Relaxed structures: amorphous Hf59Ti29Y12 oxide

A learned potential made each cell by melting and quenching, and DFT then relaxed it at 0 K.

A cell of the glass, with its volume free (Hf20O66Ti10Y4), relaxed in r2SCAN+rVV10:
100
Lattice="10.5952 0 0 0 10.5952 0 0 0 10.5952" pbc="T T T"
O 8.987 3.347 0.117
Ti 4.587 0.766 0.233
O 6.55 5.032 0.199
Hf 5.963 7.064 0.534
Hf 1.626 9.656 0.494
O 3.45 4.404 0.665
Y 1.966 5.995 0.668
O 0.589 7.95 0.751
O 6.291 0.519 0.878
O 8.766 0.737 0.947
O 3.586 10.018 0.985
O 0.757 0.84 1.062
Hf 8.366 4.866 1.322
Hf 5.177 3.848 1.455
O 4.207 2.037 1.667
Y 7.659 9.519 1.719
O 7.122 2.947 1.833
O 7.812 6.889 1.854
O 5.525 8.5 1.897
O 2.792 7.578 2.156
O 5.247 5.876 2.288
O 9.555 3.634 2.528
O 0.784 5.885 2.486
Ti 3.927 8.926 2.556
O 1.525 9.639 2.652
O 1.791 2.695 2.804
Ti 0.875 7.821 3.009
O 9.656 8.261 3.172
Hf 0.561 0.833 3.311
O 7.505 4.837 3.383
O 4.23 0.093 3.453
O 9.017 0.603 3.498
O 4.992 3.68 3.518
Hf 3.568 2.025 3.649
Hf 0.594 4.187 3.561
Hf 8.235 2.519 3.715
Hf 8.447 6.665 3.92
O 7.165 9.268 3.894
Ti 5.683 5.379 3.963
O 6.434 1.274 4.316
O 4.585 8.45 4.352
O 10.318 2.452 4.584
O 9.857 5.426 4.593
O 1.99 1.222 4.742
O 1.54 7.343 4.669
Ti 5.566 10.1 4.652
O 0.201 9.929 4.822
O 4.287 5.755 5.148
Hf 8.773 9.677 5.05
O 6.877 6.46 5.209
O 1.769 4.214 5.319
O 4.075 2.613 5.58
O 9.138 7.713 5.628
O 7.793 2.834 5.657
Hf 3.365 7.594 5.691
Ti 5.946 2.1 5.99
O 4.906 0.264 6.115
O 2.465 9.342 6.18
Hf 1.103 2.438 6.252
Y 0.399 6.139 6.337
O 9.322 0.266 6.62
Hf 3.674 4.405 6.605
O 7.055 9.085 6.581
Ti 0.756 9.78 6.592
O 5.71 3.86 6.902
O 2.599 6.214 7.035
O 10.172 3.592 7.067
Hf 7.752 7.137 7.072
O 1.371 0.72 7.374
O 6.736 1.233 7.36
Hf 8.666 2.011 7.408
O 4.286 8.121 7.47
O 0.373 8.227 7.476
O 2.39 3.175 7.643
Y 3.483 10.5 7.83
O 9.436 6.028 7.919
O 6.525 6.123 8.342
O 8.49 8.359 8.519
Hf 7.008 9.844 8.522
O 7.732 3.439 8.66
Ti 6.087 4.427 8.674
O 4.155 4.663 8.652
Ti 3.148 7.38 8.746
O 10.209 2.103 8.916
Hf 9.927 4.239 9.142
O 8.217 0.715 9.168
O 1.437 6.614 9.219
O 5.218 10.476 9.187
O 2.531 9.036 9.291
Hf 10.226 7.634 9.365
Hf 2.907 3.295 9.62
O 3.077 1.311 9.694
O 10.556 9.788 9.745
O 1.146 4.104 10.014
O 5.466 2.766 10.117
O 4.117 6.97 10.245
Ti 10.053 0.857 10.274
O 6.898 8.619 10.32
O 9.547 5.858 10.477
Hf 7.381 2.054 10.583

A cell of the glass, with its volume free (Hf20O66Ti10Y4), relaxed in r2SCAN+rVV10:
100
Lattice="10.6047 0 0 0 10.6047 0 0 0 10.6047" pbc="T T T"
O 9.56 5.359 0.217
Hf 7.78 4.4 0.395
Ti 7.985 9.201 0.426
Hf 1.054 10.492 0.352
O 6.413 8.431 0.592
Hf 5.06 10.239 0.587
O 9.267 2.74 0.79
O 1.622 4.351 0.812
Y 3.75 3.288 0.891
O 5.378 4.975 0.883
O 5.137 1.613 1.015
O 0.456 7.12 1.179
O 8.091 0.421 1.494
O 4.111 8.585 1.499
O 7.714 6.137 1.645
Hf 0.526 2.977 1.759
Hf 2.417 7.486 1.773
O 8.985 8.706 1.919
O 1.788 9.427 1.878
Ti 9.545 6.304 1.998
O 0.008 0.525 2.123
O 2.382 1.967 2.179
O 7.368 3.631 2.248
O 5.846 10.118 2.538
O 10.124 4.662 2.616
Y 6.424 1.638 2.772
Hf 6.091 5.432 2.766
O 4.014 6.499 2.903
Ti 9.086 10.287 2.898
Hf 1.818 0.358 3.3
Hf 4.858 8.618 3.418
O 5.183 3.755 3.457
O 1.668 7.242 3.68
O 0.4 2.407 3.758
O 9.706 7.063 3.775
O 6.404 7.374 3.793
O 2.453 4.464 4.024
O 3.595 10.148 3.952
O 8.358 1.076 4.067
Y 8.982 3.439 4.129
O 7.716 5.333 4.17
O 0.671 9.64 4.457
Ti 2.94 6.159 4.575
O 8.497 9.207 4.635
O 5.594 1.437 4.81
Ti 8.021 7.009 4.771
Ti 0.331 7.683 5.086
O 3.909 7.701 5.131
O 2.136 1.116 5.202
Hf 1.693 3.151 5.202
Hf 5.526 3.406 5.39
O 7.509 3.195 5.697
O 10.431 3.997 5.738
Ti 8.413 0.069 5.833
Hf 4.157 0.47 5.791
O 4.461 5.292 5.756
O 1.409 6.373 5.961
O 3.748 2.689 6.113
O 10.008 0.75 6.236
O 9.505 6.747 6.164
O 5.539 9.358 6.168
Ti 1.047 10.414 6.211
O 7.011 6.572 6.338
Hf 5.135 7.175 6.631
O 0.324 8.809 6.738
O 2.769 9.657 6.669
Ti 0.046 5.296 7.023
O 7.334 0.969 7.141
O 1.877 3.983 7.061
O 8.348 9.3 7.408
O 5.772 3.613 7.551
Hf 7.748 3 7.701
Hf 3.846 4.202 7.716
O 8.782 4.766 7.668
O 4.636 0.612 7.8
O 1.531 0.932 7.864
Hf 6.337 9.909 8.035
O 4.181 6.153 8.163
Hf 8.059 6.638 8.17
O 6.293 7.82 8.287
O 10.422 6.882 8.556
Hf 10.048 8.913 8.576
Hf 3.07 10.161 8.617
O 9.525 2.147 8.685
Hf 1.079 2.648 8.781
O 0.424 4.527 8.774
O 3.101 3.26 9.316
O 1.334 9.194 9.396
O 4.633 9.167 9.365
O 7.008 5.62 9.497
O 8.584 8.038 9.703
O 7.293 2.752 9.756
O 6.94 0.001 9.926
Y 5.122 6.899 10.107
O 9.696 10.366 10.078
Ti 8.622 1.499 10.237
Hf 0.841 5.888 10.19
O 3.064 0.268 10.53
O 0.923 1.867 10.576
O 2.752 6.651 10.569

A cell of the glass, with its volume free (Hf20O66Ti10Y4), relaxed in r2SCAN+rVV10:
100
Lattice="10.8003 0 0 0 10.8003 0 0 0 10.8003" pbc="T T T"
O 10.443 9.469 0.109
O 0.884 2.644 0.22
O 3.459 4.446 0.179
O 1.275 7.376 0.307
O 6.224 4.337 0.69
O 7.992 10.451 0.707
O 9.055 4.162 0.885
O 3.965 1.908 0.977
Ti 6.89 8.945 1.326
O 1.787 10.488 1.329
O 10.05 1.323 1.457
Ti 9.398 6.126 1.472
O 5.412 10.351 1.544
O 7.22 2.064 1.587
O 0.319 5.233 1.627
O 8.175 7.721 1.66
Hf 0.782 8.7 1.662
Hf 10.74 3.254 1.997
Ti 7.485 3.862 2.025
Ti 2.965 0.864 2.107
Y 4.273 3.986 2.163
Hf 8.45 0.741 2.543
O 1.813 2.155 2.609
O 10.433 7.289 2.722
O 5.578 7.976 2.733
O 2.293 7.957 2.825
O 10.18 9.847 2.812
O 8.325 5.55 2.85
O 3.23 5.694 2.956
O 7.502 9.727 3.092
O 9.037 2.868 3.316
O 6.149 4.085 3.3
Hf 1.195 6.023 3.364
Ti 3.962 7.396 3.379
Hf 5.567 10.297 3.62
O 3.65 0.421 3.72
O 0.868 4.065 3.691
Y 8.358 7.711 3.902
O 6.451 1.29 3.958
O 3.862 3.032 4.179
O 9.193 0.674 4.538
Ti 10.526 10.177 4.506
O 4.12 9.013 4.575
O 1.089 0.697 4.678
Hf 1.896 2.61 4.734
Hf 5.745 2.932 4.907
O 1.26 9.037 4.93
O 4.158 6.651 5.13
O 0.573 6.447 5.201
Hf 9.074 2.472 5.425
O 9.606 8.784 5.464
O 6.423 9.81 5.459
Hf 2.685 10.351 5.521
O 7.006 6.837 5.608
O 7.548 3.798 5.678
O 0.124 3.008 5.847
Hf 5.414 8.108 6.052
O 2.373 4.302 6.163
O 2.777 1.512 6.331
O 4.973 4.389 6.281
Hf 0.409 8.007 6.509
O 5.379 1.773 6.624
Ti 7.474 5.381 6.711
Ti 3.62 5.69 6.687
O 8.005 1.261 6.751
O 4.206 9.988 6.909
O 9.174 5.496 7.146
Hf 6.233 0.001 7.254
Hf 3.833 2.943 7.348
O 1.703 9.629 7.283
Hf 0.572 4.369 7.403
O 4.427 7.213 7.588
O 1.298 6.481 7.674
O 6.455 8.72 7.719
O 9.658 3.056 7.957
O 1.908 3.125 8.346
O 3.747 4.902 8.337
O 6.775 5.156 8.441
O 10.079 8.302 8.382
Ti 8.659 1.607 8.47
Ti 3.016 10.233 8.568
O 7.506 0.024 8.881
O 4.969 10.557 9.134
O 9.936 0.435 9.211
O 4.583 2.623 9.225
Hf 5.139 8.336 9.232
O 0.105 4.904 9.303
Y 8.715 4.527 9.492
Hf 0.316 6.879 9.509
O 3.13 8.781 9.487
O 7.615 2.528 9.602
O 2.194 0.738 9.662
Hf 8.786 9.427 9.701
Hf 5.145 4.935 9.84
Hf 2.679 2.816 10.159
O 6.946 8.592 10.282
O 9.272 6.594 10.417
O 5.045 6.758 10.394
Hf 0.408 0.612 10.743
Y 6.072 1.117 10.657

A cell of the glass, with its volume free (Hf20O66Ti10Y4), relaxed in r2SCAN+rVV10:
100
Lattice="10.5789 0 0 0 10.5789 0 0 0 10.5789" pbc="T T T"
O 10.23 3.099 0.043
Ti 6.94 2.207 0.214
Hf 8.373 7.768 0.257
O 2.128 3.611 0.734
O 8.696 10.029 0.77
O 2.59 1.223 1.047
Ti 0.766 1.948 1.095
O 5.198 2.063 1.145
O 5.347 5.292 1.229
O 0.259 5.38 1.227
O 6.57 8.367 1.159
O 9.992 7.807 1.334
Hf 9.075 4.276 1.407
O 8.065 6.019 1.47
O 8.249 2.116 1.586
O 1.679 9.112 1.591
Ti 3.178 8.099 1.734
O 4.413 9.671 1.891
O 2.615 6.283 2.05
Ti 8.725 0.412 2.271
Ti 1.631 4.681 2.27
O 0.039 0.969 2.554
O 0.148 3.373 2.586
Hf 3.884 0.967 2.709
Hf 6.417 5.72 2.777
O 6.945 0.16 2.885
O 4.777 7.336 2.879
Hf 0.273 8.3 2.941
O 2.673 2.834 3.221
O 7.877 4.197 3.195
Hf 6.058 8.92 3.2
O 9.411 9.552 3.619
O 7.227 7.347 3.783
O 2.242 8.153 3.848
O 2.36 0.396 3.91
O 4.949 2.117 4.009
O 10.224 6.741 4.035
Hf 0.929 2.123 4.128
O 1.956 5.013 4.139
O 4.923 4.982 4.057
Hf 3.471 6.469 4.243
O 4.838 10.209 4.352
O 8.456 1.51 4.57
Hf 6.45 1.038 4.85
Ti 8.36 3.678 4.901
Hf 3.805 3.528 4.985
O 10.175 3.503 5.153
Hf 8.733 7.259 5.218
Hf 3.031 9.507 5.239
O 7.27 9.597 5.294
O 4.283 7.852 5.494
Hf 9.295 10.437 5.541
O 6.705 3.038 5.553
O 8.072 5.349 5.63
O 0.45 0.809 5.656
O 2.02 2.856 5.791
O 10.078 8.651 6.03
O 3.264 5.404 6.135
Y 0.954 4.978 6.191
O 2.033 8.38 6.647
O 3.011 0.362 6.704
O 4.499 2.753 6.777
O 6.262 0.832 6.892
O 9.936 6.409 6.918
O 7.475 7.561 6.999
Hf 1.411 1.642 7.342
Ti 6.921 9.265 7.311
Ti 6.233 3.143 7.389
O 8.541 10.271 7.394
Y 3.678 7.08 7.516
O 8.226 3.519 7.571
Ti 0.449 8.076 7.662
O 6.141 4.892 7.834
O 5.051 9.278 7.794
Hf 4.534 0.758 7.935
Hf 8.222 5.684 7.86
O 0.807 3.578 8.02
O 10.162 1.445 8.123
O 1.567 6.636 8.347
O 0.808 9.843 8.406
Ti 9.48 3.002 8.844
O 2.74 1.667 8.909
O 5.576 2.358 9.115
O 9.577 4.962 9.204
O 5.051 7.096 9.246
O 9.657 8.261 9.188
O 7.215 9.305 9.285
Hf 9.377 10.377 9.269
O 8.183 1.562 9.562
O 3.831 4.477 9.573
O 7.467 6.442 9.555
Y 1.17 5.014 9.754
O 4.404 0.064 9.856
Hf 5.675 5.345 9.892
Hf 5.376 8.895 10.13
Y 2.152 10.085 10.199
Hf 3.756 2.634 10.39
O 0.283 0.646 10.539
O 3.368 8.218 10.524
O 7.345 3.915 10.573

A cell of the glass, with its volume free (Hf20O66Ti10Y4), relaxed in r2SCAN+rVV10:
100
Lattice="10.573 0 0 0 10.573 0 0 0 10.573" pbc="T T T"
O 0.575 0.847 0.173
O 10.05 3.192 0.158
O 8.241 4.918 0.23
O 8.925 7.322 0.209
O 4.46 4.958 0.328
O 6.326 10.497 0.44
O 6.388 6.654 0.517
O 2.398 3.505 0.561
O 0.995 8.852 0.86
Hf 4.313 10.195 1.027
Hf 8.022 3.051 1.115
Hf 4.301 6.927 1.076
O 8.731 10.188 1.075
Hf 4.595 2.929 1.427
Hf 0.743 4.446 1.388
Ti 10.466 10.302 1.487
O 0.138 6.418 1.619
O 2.965 1.146 1.76
Hf 8.59 6.274 1.948
O 3.32 8.525 1.913
O 5.501 1.321 2.2
O 2.466 5.879 2.217
O 6.355 3.885 2.252
Hf 7.156 0.122 2.352
O 9.347 4.283 2.364
O 7.8 8.144 2.605
O 8.203 1.867 2.666
Hf 1.613 7.819 2.678
O 5.608 9.319 2.73
O 0.261 0.945 2.812
O 4.997 6.552 2.996
O 10.467 8.911 2.964
O 1.199 3.6 3.154
O 3.961 3.718 3.242
Hf 2.127 0.983 3.625
O 7.23 5.926 3.68
Ti 6.155 7.815 3.67
Y 9.819 2.74 3.992
Hf 5.706 4.59 4.04
O 9.485 6.695 3.974
O 2.144 9.555 3.964
O 8.368 10.277 3.967
Hf 2.469 4.907 4.075
Ti 9.159 8.564 4.104
O 1.69 6.805 4.487
O 3.875 0.612 4.66
O 1.044 1.798 5.164
O 6.096 2.935 5.221
O 4.962 8.311 5.154
O 8.789 4.346 5.346
O 4.1 5.339 5.26
O 7.433 7.97 5.296
Ti 8.341 6.105 5.358
Ti 3.468 9.353 5.365
O 6.595 0.087 5.798
Ti 8.428 0.208 5.773
O 9.816 9.177 5.762
O 8.729 1.947 5.875
O 1.329 4.608 5.879
O 6.525 5.337 6.149
Hf 4.936 1.474 6.159
O 3.414 2.625 6.441
Hf 1.225 6.624 6.471
O 2.423 8.366 6.468
O 9.697 6.671 6.609
Hf 7.497 3.457 6.697
Hf 1.489 2.717 6.908
Hf 6.223 8.955 6.906
Ti 4.692 5.845 6.953
O 4.294 10.116 6.965
O 8.662 10.31 7.514
O 2.832 5.981 7.635
Ti 9.444 8.484 7.6
O 5.046 7.473 7.704
O 6.243 2.137 7.756
O 10.062 3.132 7.959
O 7.723 7.929 8.02
O 1.303 1.064 8.172
O 0.718 7.695 8.212
O 7.836 4.552 8.403
O 4.9 4.788 8.425
O 6.295 10.157 8.59
O 2.326 3.267 8.696
Y 3.208 8.555 8.65
Y 9.829 0.877 9.01
Ti 9.607 4.262 9.29
O 9.77 9.169 9.327
Ti 6.256 1.244 9.475
Hf 2.959 4.948 9.471
O 0.508 5.339 9.731
Hf 6.384 5.029 9.895
Hf 2.301 1.553 9.97
O 8.016 1.709 9.971
O 2.962 10.207 9.998
O 4.436 1.61 10.23
O 2.64 6.874 10.213
Hf 0.251 7.49 10.218
Y 7.26 8.649 10.177
O 4.84 8.487 10.422
O 6.233 3.151 10.536

A cell of the glass, with its volume free (Hf20O64Ti9Y4), relaxed in r2SCAN+rVV10:
97
Lattice="10.6006 0 0 0 10.6006 0 0 0 10.6006" pbc="T T T"
Hf 10.516 6.219 0.085
O 1.649 1.796 0.222
Hf 2.135 3.833 0.365
Hf 0.092 9.512 0.394
Hf 7.504 1.475 0.612
O 9.609 0.74 0.714
O 6.899 7.409 0.73
O 5.415 1.855 0.949
O 6.771 10.042 0.936
O 3.679 5.201 1.049
Hf 7.537 5.453 1.014
O 3.408 9.555 1.083
Hf 3.54 0.989 1.192
O 0.751 7.714 1.199
O 0.855 4.818 1.561
O 7.26 3.424 1.666
Hf 5.095 3.779 1.699
Y 2.912 7.371 1.676
O 9.249 6.201 1.76
O 9.095 9.172 1.842
O 3.207 2.913 1.89
Hf 6.611 8.686 2.421
O 0.803 10.472 2.359
O 8.019 1.211 2.643
O 6.173 5.444 2.622
Ti 9.569 0.141 2.757
O 4.826 7.806 2.877
O 9.494 3.408 2.966
O 3.807 0.429 3.227
Ti 0.379 4.197 3.249
Y 10.133 7.654 3.259
O 1.741 8.158 3.568
Hf 7.582 2.937 3.704
O 5.333 3.223 3.677
O 7.736 7.675 3.721
Ti 5.133 6.273 3.839
O 3.589 5.387 3.942
O 6.566 9.967 3.947
Hf 2.201 10.012 4.061
O 1.484 3.152 4.315
O 10.505 5.661 4.26
O 9.432 9.766 4.29
Hf 3.597 3.456 4.866
O 7.762 4.626 5.029
Hf 5.075 0.244 5.085
O 6.779 1.774 5.164
O 9.318 2.229 5.16
Hf 7.879 8.962 5.332
O 3.696 9.359 5.285
O 1.076 0.399 5.373
O 5.703 6.538 5.549
O 3.624 1.595 5.585
Ti 9.251 5.495 5.665
O 9.264 7.413 5.8
Hf 0.661 2.179 6.123
O 6.055 9.258 6.268
Ti 8.127 1.845 6.464
O 4.763 3.884 6.451
O 8.148 0.037 6.661
O 2.202 3.496 6.72
O 10.405 4.429 6.686
Hf 6.36 5.004 6.78
Y 4.421 7.878 6.955
O 5.503 0.948 7.25
O 0.322 8.648 7.275
O 8.31 5.78 7.359
O 7.43 3.344 7.509
O 9.764 2.156 7.665
O 3.071 6.274 7.712
Ti 9.538 7.614 7.805
O 1.534 1.226 7.91
Y 3.674 2.043 7.872
O 3.167 9.448 7.905
Ti 6.59 10.3 7.85
Hf 1.629 5.009 8.016
O 7.934 8.497 7.976
Ti 1.354 9.914 8.077
O 5.649 6.173 8.197
Hf 9.096 4.123 8.452
O 10.566 6.2 8.498
O 5.615 9.04 8.961
O 10.401 10.396 9.148
O 3.272 3.861 9.193
O 7.484 0.281 9.373
O 0.469 3.761 9.404
Hf 10.497 1.725 9.65
Hf 4.269 5.712 9.611
O 3.917 0.641 9.779
O 1.769 9.228 9.818
Ti 3.736 9.374 9.788
O 8.668 2.667 9.963
O 8.736 5.318 10.031
O 1.882 5.778 10.039
O 9.482 8.061 9.971
Hf 7.456 8.808 10.016
O 4.005 7.545 10.287
O 5.871 4.763 10.533
